Relaxed surfaces of ZnMo2O4 (C2/c)

Miller indices refer to the conventional cell with roughly a = 22.9 Å, b = 5.3 Å, c = 5.4 Å, beta = 106.6°. A slab's termination, or an adsorbate's site, needn't be the most stable one. Unless it was free, the lattice is the bulk crystal's, which may come from another functional.

A (312) slab (48 Mo, 96 O and 24 Zn atoms), relaxed in r2SCAN:
168
Lattice="11.701 0 0 -5.663 12.6691 0 0 0 27.0822" pbc="T T F"
O -0.831 9.107 7.284
O 6.511 2.473 7.534
Zn -3.506 12.593 7.5
Zn 8.455 2.973 7.634
O 3.856 3.484 7.696
O 6.504 11.41 7.827
O -1.277 3.268 7.994
Mo -1.728 10.763 7.995
O 1.452 4.676 8.121
O -1.113 6.351 8.122
O 7.699 7.906 8.082
Mo 5.741 4.181 8.235
O -0.508 12.187 8.203
O 7.8 4.717 8.332
Mo 3.522 5.381 8.287
Mo 0.933 8.543 8.292
O 1.955 10.309 8.361
O 1.883 1.579 8.47
O 2.647 7.347 8.527
O 5.213 9.036 8.506
Mo -2.12 8.252 8.555
Zn 5.445 1.36 8.748
O 5.364 6.164 8.673
Mo 7.291 9.788 8.662
Zn 4.956 11.846 8.726
Mo -0.292 4.932 8.859
Mo 2.563 3.309 9.341
Mo 3.322 9.179 9.366
O -3.115 11.252 9.38
Zn 0.986 11.581 9.409
Mo 6.227 7.701 9.644
O 10.672 0.893 9.74
O 8.441 2.379 9.651
Zn 0.893 0.886 9.885
Mo 10.311 3.021 10.01
O 3.981 2.061 10.134
O 6.169 3.815 10.147
Mo 8.27 4.375 10.189
O 3.057 5.228 10.242
O 4.025 10.995 10.175
O 0.722 3.425 10.261
O 0.566 6.409 10.263
O 6.477 0.64 10.398
O -1.809 7.938 10.525
Mo 0.268 8.604 10.473
O -1.489 4.996 10.609
O 7.537 6.305 10.647
O 6.739 9.562 10.609
Mo 2.431 7.176 10.654
O 4.494 7.829 10.771
O -0.081 10.629 10.879
Zn -2.027 10.857 10.877
Mo 4.362 3.869 11.097
O 2.122 9.191 11.128
Zn 9.632 0.068 11.204
Mo 7.218 2.361 11.329
Mo 8.028 8.175 11.461
Zn 5.352 10.409 11.597
O 1.361 1.146 11.744
Mo -0.763 6.513 11.854
Zn 0.017 12.346 11.945
O -1.947 12.559 11.964
Mo 3.281 1.865 12.124
O -0.994 2.525 12.084
O 8.313 0.912 12.289
Mo 1.11 3.164 12.251
O 7.75 4.195 12.263
O 5.142 5.405 12.264
O -2.868 9.865 12.344
O 5.371 2.43 12.379
O 5.294 12.134 12.585
O 3.023 3.855 12.736
Mo 7.071 6.13 12.677
O 2.784 6.83 12.666
Mo 4.903 7.439 12.744
O 0.408 5.093 12.798
O -0.241 8.323 12.755
O -2.579 6.731 12.895
Zn 2.471 9.708 12.929
O 4.457 9.455 13.051
Mo 8.905 2.722 13.167
O 6.784 8.126 13.219
Zn -3.03 11.609 13.339
Mo 0.076 1.19 13.427
Mo 0.954 6.959 13.655
Zn -1.602 9.21 13.744
O 5.948 0.023 13.863
Mo 3.827 5.428 13.915
O 2.611 11.363 14.031
O 3.609 1.418 14.187
Zn 4.598 11.111 14.154
Mo 7.828 0.711 14.338
O 0.622 3.057 14.285
O 9.708 4.295 14.346
O -4.392 12.496 14.327
O 9.948 1.32 14.416
Mo 5.66 2.02 14.406
O 1.775 8.685 14.498
O 7.361 5.72 14.703
O -1.765 10.954 14.738
O 7.589 2.744 14.819
O 4.982 3.954 14.819
Mo -0.08 4.985 14.831
O 4.418 7.238 14.793
O 2.024 5.625 14.998
Mo -2.251 6.284 14.958
O -2.686 8.259 15.118
Zn 7.051 8.473 15.137
Mo 1.794 1.636 15.228
O -0.33 7.003 15.338
Zn 1.716 10.409 15.486
Mo -0.96 12.644 15.621
Mo 5.513 5.789 15.753
Zn 3.099 8.081 15.878
Mo 8.37 4.281 15.985
O 4.946 11.628 15.954
Zn -2.605 9.962 16.205
O -4.552 10.19 16.203
O 8.237 0.321 16.311
Mo 10.301 0.974 16.428
O 5.195 1.844 16.435
O 2.519 3.153 16.473
O 0.33 11.257 16.473
O 2.84 0.212 16.557
Mo -4.901 12.214 16.609
O 6.255 7.51 16.685
O 0.465 1.74 16.819
O 9.674 2.921 16.84
O 0.308 4.725 16.821
Mo 4.461 3.775 16.893
O 6.562 4.334 16.935
O 8.75 6.088 16.948
O 3.043 9.824 16.907
Mo 2.42 5.129 17.073
Zn 0.138 7.264 17.197
O 2.06 7.257 17.342
Mo 6.504 0.449 17.438
O 4.29 5.771 17.432
Mo -1.533 4.841 17.742
Zn 6.083 9.238 17.673
O -1.518 9.567 17.702
Mo 3.746 11.64 17.716
Mo 1.323 3.218 18.223
Zn 7.287 6.79 18.334
O 7.368 1.986 18.409
Zn 2.112 8.973 18.356
Mo -0.223 11.031 18.42
Mo -2.512 12.567 18.528
O 10.085 0.803 18.555
O -0.853 6.571 18.613
O 1.855 11.783 18.576
O 5.113 10.51 18.722
Mo 9.209 2.769 18.795
O 4.931 3.433 18.75
Mo 6.991 3.969 18.847
Mo 6.135 12.276 18.79
O 7.576 8.631 18.88
O 5.033 0.244 19
O 2.144 1.799 18.96
O -0.421 3.474 18.961
O 2.307 4.881 19.088
Mo -2.904 10.055 19.087
O 0.564 9.409 19.255
O 8.876 4.665 19.386
Zn 4.276 5.177 19.448
O 6.221 5.677 19.548
Zn -1.126 8.226 19.582
O -3.802 11.712 19.798
